Relaxed crystal structures

WRh6Sn (P4/mmm), relaxed in r2SCAN:
{"group": "P4/mmm", "cell": {"a": 3.873, "c": 7.783}, "sites": [["W", "1a", 0, 0, 0], ["Rh", "1c", 0.5, 0.5, 0], ["Rh", "1d", 0.5, 0.5, 0.5], ["Rh", "4i", 0, 0.5, 0.2363], ["Sn", "1b", 0, 0, 0.5]]}

WReCoB2 (Imm2), relaxed in r2SCAN:
{"group": "Imm2", "cell": {"a": 3.14, "b": 4.496, "c": 7.059}, "sites": [["W", "2a", 0, 0, 0.299], ["Re", "2a", 0, 0, 0.6981], ["Co", "2b", 0, 0.5, 0.4975], ["B", "4d", 0, 0.292, -0.0002]]}
